Relaxed structures: P213 CoSi(111) on Fm-3m K2Se(111)

3 cells of CoSi(111) on 4 of K2Se(111), with [11-2] along [10-1]; the film is strained by +0.8% and +0.8% in the plane and −0.3% along its normal. The learned potential PET-MAD placed the film on the substrate, for up to three pairs of terminations. DFT then relaxed up to 6 Å on each side of the interface, with the rest of the substrate held and the rest of the film rigid, and the same atoms of each slab alone.

The interface (60 Co, 40 K, 20 Se and 60 Si atoms), relaxed in r2SCAN+rVV10:
180
Lattice="10.7991 0 0 -5.3996 9.3523 0 0 0 48" pbc="T T F"
K 2.698 1.564 6.817
K 8.097 1.564 6.817
K -0.002 6.24 6.817
K 5.398 6.24 6.817
Se 0 3.121 7.893
Se 5.4 3.121 7.893
Se -2.699 7.797 7.893
Se 2.7 7.797 7.893
K 0.005 0.008 9.024
K 5.405 0.008 9.024
K -2.694 4.685 9.024
K 2.705 4.685 9.024
K 0 3.117 11.212
K 5.4 3.117 11.212
K -2.7 7.794 11.212
K 2.7 7.794 11.212
Se 0 0 12.314
Se 5.4 0 12.314
Se -2.7 4.676 12.314
Se 2.7 4.676 12.314
K 2.7 1.559 13.416
K 8.099 1.559 13.416
K 0 6.235 13.416
K 5.4 6.235 13.416
K 0 0 15.62
K 5.4 0 15.62
K -2.7 4.676 15.62
K 2.7 4.676 15.62
Se 2.7 1.559 16.723
Se 8.099 1.559 16.723
Se 0 6.235 16.723
Se 5.4 6.235 16.723
K 0 3.117 17.825
K 5.4 3.117 17.825
K -2.7 7.794 17.825
K 2.7 7.794 17.825
K 2.7 1.559 20.029
K 8.099 1.559 20.029
K 0 6.235 20.029
K 5.4 6.235 20.029
Se 0 3.117 21.131
Se 5.4 3.117 21.131
Se -2.7 7.794 21.131
Se 2.7 7.794 21.131
K 5.396 0.006 21.959
K 0.04 0.007 22.174
K 2.685 4.64 22.188
K 8.065 4.686 22.268
K -0.083 3.13 24.318
K 2.921 7.633 24.417
K 5.289 3.207 24.77
K -2.661 7.789 24.769
Se 5.408 9.328 25.345
Se 2.58 4.729 25.388
Se 8.115 4.574 25.495
K 8.282 1.203 26.939
K 5.688 6.305 26.86
K 1.647 2.179 27.029
K -0.044 5.892 27.248
Se -0.444 9.322 27.511
Si 3.296 0.339 29.112
Si -2.02 3.536 29.141
Si 3.322 6.611 29.137
Co 0.167 9.062 29.928
Co 7.143 1.914 30.024
Co 2.819 2.537 30.008
Co 0.154 2.885 30.02
Co 1.727 4.993 30.017
Co -2.607 5.705 29.998
Co 5.564 5.984 30.041
Co -3.65 8.141 29.99
Co 2.832 8.803 30.006
Si 1.212 0.932 30.518
Si 9.344 1.367 30.499
Si 4.927 1.922 30.533
Si 6.634 4.046 30.497
Si 3.945 4.467 30.476
Si -0.494 5.043 30.549
Si 1.244 7.157 30.526
Si -1.456 7.581 30.528
Si 4.924 8.164 30.495
Co 3.363 0.364 31.397
Co 8.75 3.482 31.433
Co 3.372 6.586 31.423
Si 6.949 0.342 31.615
Si 1.574 3.466 31.656
Si 6.97 6.615 31.659
Co -0.125 1.915 32.4
Co 6.456 2.601 32.399
Co 3.763 2.789 32.404
Co 5.271 5.03 32.402
Co 1.057 5.721 32.401
Co -1.645 5.921 32.406
Co -0.115 8.157 32.38
Co -4.345 8.84 32.395
Co 3.764 9.027 32.399
Si 4.848 0.948 33.156
Si 2.114 1.342 33.158
Si 8.534 1.895 33.157
Si -0.559 4.068 33.165
Si 7.508 4.465 33.164
Si 3.136 5.014 33.16
Si 4.846 7.185 33.157
Si 2.118 7.58 33.16
Si -2.26 8.143 33.153
Co 6.965 0.357 33.869
Co 1.563 3.475 33.886
Co 6.963 6.595 33.889
Si 10.563 0.359 34.089
Si 5.167 3.476 34.092
Si -0.235 6.599 34.089
Co 3.496 1.92 34.925
Co -0.748 2.584 34.925
Co 7.352 2.81 34.923
Co -1.904 5.037 34.925
Co 4.652 5.702 34.925
Co 1.952 5.927 34.923
Co 3.496 8.154 34.925
Co -0.748 8.819 34.925
Co -3.447 9.045 34.923
Si 8.429 0.946 35.682
Si 5.724 1.334 35.681
Si 1.344 1.913 35.682
Si 3.029 4.064 35.682
Si 0.325 4.452 35.681
Si 6.743 5.03 35.682
Si -2.37 7.181 35.682
Si 5.724 7.569 35.681
Si 1.344 8.148 35.682
Co 10.566 0.359 36.362
Co 5.166 3.477 36.362
Co -0.234 6.594 36.362
Si 3.366 0.359 36.625
Si 8.765 3.477 36.625
Si 3.366 6.594 36.625
Co 7.104 1.921 37.41
Co 2.849 2.574 37.41
Co 0.145 2.817 37.409
Co 1.705 5.039 37.41
Co -2.551 5.692 37.41
Co 5.544 5.935 37.409
Co -3.695 8.156 37.41
Co 2.849 8.809 37.41
Co 0.145 9.052 37.409
Si 1.225 0.948 38.204
Si 9.326 1.33 38.203
Si 4.946 1.919 38.205
Si 6.625 4.066 38.204
Si 3.927 4.447 38.203
Si -0.454 5.037 38.205
Si 1.225 7.183 38.204
Si -1.473 7.565 38.203
Si 4.946 8.154 38.205
Co 3.366 0.359 38.876
Co 8.766 3.476 38.876
Co 3.366 6.594 38.876
Si 6.966 0.36 39.096
Si 1.566 3.478 39.096
Si 6.966 6.595 39.096
Co -0.136 1.93 39.909
Co 6.476 2.609 39.91
Co 3.757 2.779 39.909
Co 5.263 5.047 39.909
Co 1.077 5.726 39.91
Co -1.643 5.897 39.909
Co -0.136 8.164 39.909
Co -4.323 8.844 39.91
Co 3.757 9.014 39.909
Si 4.907 0.992 40.703
Si 2.05 1.379 40.704
Si 8.543 1.827 40.706
Si -0.493 4.109 40.703
Si 7.45 4.497 40.704
Si 3.143 4.945 40.706
Si 4.907 7.226 40.703
Si 2.05 7.614 40.704
Si -2.256 8.062 40.706
Co 6.966 0.359 41.219
Co 1.567 3.476 41.219
Co 6.966 6.593 41.219

The strained slab of P213 CoSi(111) alone (60 Co and 60 Si atoms), relaxed in r2SCAN+rVV10:
120
Lattice="10.7991 0 0 -5.3996 9.3523 0 0 0 25.6" pbc="T T F"
Si 3.362 0.365 6.729
Si 8.761 3.482 6.729
Si 3.362 6.599 6.729
Co 7.133 1.889 7.597
Co 2.805 2.569 7.595
Co 0.155 2.859 7.6
Co 1.733 5.007 7.597
Co -2.595 5.686 7.595
Co 5.554 5.976 7.6
Co -3.667 8.124 7.597
Co 2.805 8.804 7.595
Co 0.155 9.094 7.6
Si 1.236 0.921 8.098
Si 9.342 1.356 8.097
Si 4.912 1.921 8.097
Si 6.636 4.038 8.097
Si 3.942 4.474 8.097
Si -0.488 5.038 8.097
Si 1.236 7.155 8.097
Si -1.457 7.591 8.097
Si 4.912 8.156 8.097
Co 3.362 0.358 9.017
Co 8.761 3.476 9.017
Co 3.362 6.593 9.017
Si 6.963 0.359 9.235
Si 1.564 3.476 9.235
Si 6.963 6.594 9.235
Co -0.122 1.917 9.99
Co 6.455 2.599 9.985
Co 3.757 2.796 9.985
Co 5.277 5.034 9.99
Co 1.055 5.716 9.985
Co -1.643 5.913 9.985
Co -0.122 8.152 9.99
Co -4.345 8.834 9.985
Co 3.757 9.031 9.985
Si 8.536 1.899 10.75
Si 3.136 5.016 10.75
Si -2.263 8.134 10.75
Si 4.842 0.952 10.751
Si 2.11 1.343 10.751
Si -0.558 4.07 10.751
Si 7.509 4.461 10.751
Si 4.841 7.187 10.751
Si 2.109 7.578 10.751
Co 6.961 0.359 11.469
Co 1.562 3.476 11.469
Co 6.961 6.593 11.469
Si 10.562 0.357 11.678
Si 5.163 3.475 11.678
Si -0.237 6.592 11.678
Co 3.493 1.919 12.515
Co -0.751 2.583 12.515
Co 7.348 2.809 12.513
Co -1.907 5.036 12.515
Co 4.649 5.701 12.515
Co 1.949 5.926 12.513
Co 3.493 8.153 12.515
Co -0.751 8.818 12.515
Co -3.451 9.044 12.513
Si 8.426 0.945 13.272
Si 5.721 1.333 13.271
Si 1.34 1.912 13.272
Si 3.026 4.063 13.272
Si 0.322 4.451 13.271
Si 6.74 5.029 13.272
Si -2.373 7.18 13.272
Si 5.721 7.568 13.271
Si 1.34 8.147 13.272
Co 10.562 0.358 13.952
Co 5.163 3.475 13.952
Co -0.237 6.593 13.952
Si 3.363 0.358 14.215
Si 8.762 3.475 14.215
Si 3.363 6.593 14.215
Co 7.101 1.92 15
Co 2.846 2.573 15
Co 0.142 2.816 14.999
Co 1.702 5.038 15
Co -2.554 5.691 15
Co 5.541 5.934 14.999
Co -3.698 8.155 15
Co 2.846 8.808 15
Co 0.142 9.051 14.999
Si 1.222 0.947 15.794
Si 9.323 1.329 15.793
Si 4.943 1.918 15.795
Si 6.622 4.064 15.794
Si 3.924 4.446 15.793
Si -0.457 5.036 15.795
Si 1.222 7.182 15.794
Si -1.476 7.564 15.793
Si 4.943 8.153 15.795
Co 3.363 0.358 16.466
Co 8.762 3.475 16.466
Co 3.363 6.593 16.466
Si 6.963 0.359 16.686
Si 1.563 3.477 16.686
Si 6.963 6.594 16.686
Co -0.139 1.929 17.499
Co 6.473 2.608 17.5
Co 3.754 2.778 17.499
Co 5.26 5.046 17.499
Co 1.074 5.725 17.5
Co -1.646 5.896 17.499
Co -0.139 8.163 17.499
Co -4.326 8.843 17.5
Co 3.754 9.013 17.499
Si 4.904 0.991 18.293
Si 2.047 1.378 18.294
Si 8.54 1.827 18.295
Si -0.496 4.108 18.293
Si 7.447 4.496 18.294
Si 3.14 4.944 18.295
Si 4.904 7.225 18.293
Si 2.047 7.613 18.294
Si -2.259 8.061 18.295
Co 6.963 0.358 18.809
Co 1.563 3.475 18.809
Co 6.963 6.592 18.809

The interface (60 Co, 40 K, 20 Se and 60 Si atoms), relaxed in r2SCAN+rVV10:
180
Lattice="10.7991 0 0 -5.3996 9.3523 0 0 0 46.08" pbc="T T F"
K 2.698 1.564 6.546
K 8.097 1.564 6.546
K -0.002 6.24 6.546
K 5.398 6.24 6.546
Se 0 3.121 7.622
Se 5.4 3.121 7.622
Se -2.699 7.797 7.622
Se 2.7 7.797 7.622
K 0.005 0.008 8.753
K 5.405 0.008 8.753
K -2.694 4.685 8.753
K 2.705 4.685 8.753
K 0 3.117 10.941
K 5.4 3.117 10.941
K -2.7 7.794 10.941
K 2.7 7.794 10.941
Se 0 0 12.043
Se 5.4 0 12.043
Se -2.7 4.676 12.043
Se 2.7 4.676 12.043
K 2.7 1.559 13.145
K 8.099 1.559 13.145
K 0 6.235 13.145
K 5.4 6.235 13.145
K 0 0 15.349
K 5.4 0 15.349
K -2.7 4.676 15.349
K 2.7 4.676 15.349
Se 2.7 1.559 16.452
Se 8.099 1.559 16.452
Se 0 6.235 16.452
Se 5.4 6.235 16.452
K 0 3.117 17.554
K 5.4 3.117 17.554
K -2.7 7.794 17.554
K 2.7 7.794 17.554
K 2.7 1.559 19.758
K 8.099 1.559 19.758
K 0 6.235 19.758
K 5.4 6.235 19.758
Se 0 3.117 20.86
Se 5.4 3.117 20.86
Se -2.7 7.794 20.86
Se 2.7 7.794 20.86
K 2.701 4.676 21.565
K -2.67 4.77 21.989
K -5.333 9.284 21.992
K -0.089 9.331 21.982
K -0.01 3.093 24.092
K 5.443 3.119 24.082
K 2.697 7.828 24.084
Se 2.711 4.675 24.62
Se 5.381 0.196 25.274
Se -2.501 4.627 25.305
K -2.696 7.809 25.318
Se 5.245 9.233 25.32
K 8.095 1.576 25.529
K 2.505 1.718 25.463
K 5.376 5.956 25.491
K 0.264 6.357 25.466
Co 5.692 0.748 27.788
Co -2.301 4.07 27.79
Co 4.575 9.331 27.801
Co 4.539 3.079 27.984
Co 0.289 3.903 27.985
Co -0.842 6.202 28.041
Co 5.686 7.01 28.042
Co 3.131 7.173 27.988
Co 3.113 0.956 28.054
Si 7.773 0.004 28.36
Si -1.224 2.156 28.366
Si 6.809 2.641 28.354
Si 2.369 3.151 28.467
Si 4.154 5.259 28.472
Si 1.436 5.747 28.475
Si -3.03 6.252 28.47
Si -1.232 8.386 28.463
Si -3.973 8.876 28.476
Co 0.856 1.605 29.235
Co 6.25 4.72 29.229
Co 0.854 7.833 29.231
Si 4.521 1.583 29.571
Si -0.993 4.674 29.572
Si 4.437 7.897 29.576
Co 9.354 0.741 30.233
Co 6.66 0.906 30.231
Co 8.147 3.157 30.23
Co 2.766 0.036 30.346
Co 3.951 3.851 30.332
Co 1.253 4.031 30.331
Co 2.757 6.276 30.334
Co -1.455 6.961 30.338
Co 6.651 7.155 30.34
Si 2.338 2.18 31.048
Si -0.384 2.58 31.037
Si 6.024 3.159 31.035
Si 0.613 6.263 31.049
Si 2.321 8.419 31.036
Si 0.621 0.046 31.056
Si 7.719 5.295 31.052
Si 5.011 5.712 31.05
Si -0.377 8.816 31.053
Co 4.463 1.603 31.798
Co -0.949 4.71 31.799
Co 4.448 7.842 31.801
Si 8.053 1.601 31.964
Si 2.654 4.718 32.008
Si -2.745 7.835 32.012
Co 6.409 0.051 32.798
Co 2.133 0.694 32.825
Co 10.217 0.951 32.799
Co 0.999 3.163 32.817
Co 7.535 3.8 32.798
Co 4.83 4.062 32.816
Co 6.402 6.278 32.823
Co 2.135 6.93 32.818
Co -0.571 7.182 32.823
Si 4.232 0.037 33.578
Si 5.917 2.188 33.578
Si 3.213 2.576 33.577
Si -1.168 3.155 33.578
Si 0.518 5.305 33.578
Si -2.187 5.693 33.577
Si 4.232 6.272 33.578
Si 5.917 8.423 33.578
Si 3.213 8.811 33.577
Co 8.053 1.601 34.279
Co 2.654 4.718 34.279
Co -2.746 7.836 34.279
Si 0.855 1.601 34.518
Si 6.254 4.718 34.518
Si 0.854 7.836 34.518
Co 9.991 0.047 35.317
Co 5.739 0.699 35.318
Co 3.033 0.939 35.317
Co 4.591 3.164 35.317
Co 0.339 3.816 35.318
Co 8.432 4.056 35.317
Co -0.808 6.282 35.317
Co 5.739 6.934 35.318
Co 3.033 7.174 35.317
Si 7.831 0.032 36.081
Si 9.524 2.192 36.082
Si 6.806 2.58 36.081
Si 2.431 3.149 36.081
Si 4.125 5.31 36.082
Si 1.406 5.697 36.081
Si -2.968 6.266 36.081
Si -1.275 8.427 36.082
Si -3.993 8.815 36.081
Co 0.855 1.601 36.789
Co 6.255 4.718 36.789
Co 0.855 7.836 36.789
Si 4.454 1.602 36.991
Si -0.945 4.719 36.991
Si 4.454 7.837 36.991
Co 2.733 0.016 37.848
Co 9.34 0.767 37.846
Co 6.688 0.906 37.843
Co 8.133 3.133 37.848
Co 3.941 3.885 37.846
Co 1.288 4.023 37.843
Co 2.733 6.251 37.848
Co -1.459 7.002 37.846
Co -4.112 7.141 37.843
Si 2.378 2.179 38.624
Si -0.405 2.632 38.624
Si 5.993 3.114 38.627
Si -3.021 5.297 38.624
Si 4.994 5.749 38.624
Si 0.593 6.232 38.627
Si 2.378 8.414 38.624
Si -0.405 8.867 38.624
Si -4.806 9.349 38.627
Co 4.457 1.601 39.111
Co -0.943 4.718 39.111
Co 4.457 7.836 39.111
Si 8.043 1.6 39.586
Si 2.644 4.717 39.586
Si -2.756 7.835 39.586

The strained slab of P213 CoSi(111) alone (60 Co and 60 Si atoms), relaxed in r2SCAN+rVV10:
120
Lattice="10.7991 0 0 -5.3996 9.3523 0 0 0 25.6" pbc="T T F"
Co 5.679 0.78 6.98
Co 3.133 0.953 6.98
Co 4.555 3.07 6.981
Co 0.279 3.897 6.98
Co -2.266 4.07 6.98
Co -0.845 6.188 6.981
Co 5.679 7.015 6.98
Co 3.133 7.188 6.98
Co 4.555 9.305 6.981
Si 7.768 0.025 7.393
Si -1.236 2.141 7.392
Si 6.834 2.638 7.393
Si 2.368 3.142 7.393
Si 4.164 5.258 7.392
Si 1.434 5.756 7.393
Si -3.031 6.259 7.393
Si -1.235 8.376 7.392
Si -3.965 8.873 7.393
Co 0.855 1.601 8.232
Co 6.255 4.719 8.232
Co 0.855 7.836 8.232
Si 4.456 1.6 8.595
Si -0.944 4.718 8.595
Si 4.456 7.835 8.595
Co 2.748 0.03 9.313
Co 9.351 0.747 9.313
Co 6.669 0.906 9.313
Co 8.147 3.147 9.313
Co 3.951 3.864 9.313
Co 1.27 4.023 9.313
Co 2.748 6.265 9.313
Co -1.448 6.982 9.313
Co 6.669 7.141 9.313
Si 0.618 0.038 10.049
Si 2.33 2.175 10.048
Si -0.378 2.588 10.048
Si 6.018 3.155 10.049
Si 7.729 5.293 10.048
Si 5.021 5.706 10.048
Si 0.618 6.273 10.049
Si 2.33 8.41 10.048
Si -0.378 8.823 10.048
Co 4.456 1.6 10.815
Co -0.944 4.718 10.815
Co 4.456 7.835 10.815
Si 8.055 1.6 11.003
Si 2.656 4.718 11.003
Si -2.744 7.835 11.003
Co 6.404 0.046 11.823
Co 2.136 0.691 11.823
Co 10.228 0.946 11.823
Co 1.004 3.163 11.823
Co 7.536 3.809 11.823
Co 4.828 4.064 11.823
Co 6.404 6.28 11.823
Co 2.136 6.926 11.823
Co -0.571 7.181 11.823
Si 4.234 0.037 12.587
Si 5.919 2.188 12.587
Si 3.215 2.575 12.586
Si -1.166 3.154 12.587
Si 0.52 5.305 12.587
Si -2.185 5.693 12.586
Si 4.234 6.272 12.587
Si 5.919 8.422 12.587
Si 3.215 8.81 12.586
Co 8.056 1.6 13.288
Co 2.656 4.718 13.288
Co -2.744 7.835 13.288
Si 0.857 1.6 13.527
Si 6.256 4.718 13.527
Si 0.857 7.835 13.527
Co 9.993 0.046 14.326
Co 5.741 0.698 14.326
Co 3.035 0.939 14.326
Co 4.593 3.164 14.326
Co 0.341 3.816 14.326
Co 8.434 4.056 14.326
Co -0.806 6.281 14.326
Co 5.741 6.933 14.326
Co 3.035 7.173 14.326
Si 7.833 0.031 15.089
Si 9.526 2.192 15.091
Si 6.808 2.579 15.09
Si 2.433 3.149 15.089
Si 4.127 5.309 15.091
Si 1.408 5.697 15.09
Si -2.966 6.266 15.089
Si -1.273 8.427 15.091
Si -3.991 8.814 15.09
Co 0.857 1.601 15.798
Co 6.257 4.718 15.798
Co 0.857 7.835 15.798
Si 4.456 1.602 16
Si -0.943 4.719 16
Si 4.456 7.837 16
Co 2.735 0.016 16.857
Co 9.342 0.767 16.855
Co 6.69 0.905 16.852
Co 8.135 3.133 16.857
Co 3.943 3.885 16.855
Co 1.29 4.023 16.852
Co 2.735 6.25 16.857
Co -1.457 7.002 16.855
Co -4.109 7.14 16.852
Si 2.38 2.179 17.633
Si -0.403 2.631 17.633
Si 5.995 3.114 17.636
Si -3.019 5.296 17.633
Si 4.997 5.749 17.633
Si 0.595 6.231 17.636
Si 2.38 8.414 17.633
Si -0.403 8.866 17.633
Si -4.804 9.349 17.636
Co 4.459 1.601 18.12
Co -0.941 4.718 18.12
Co 4.459 7.836 18.12
Si 8.045 1.599 18.595
Si 2.646 4.717 18.595
Si -2.754 7.834 18.595
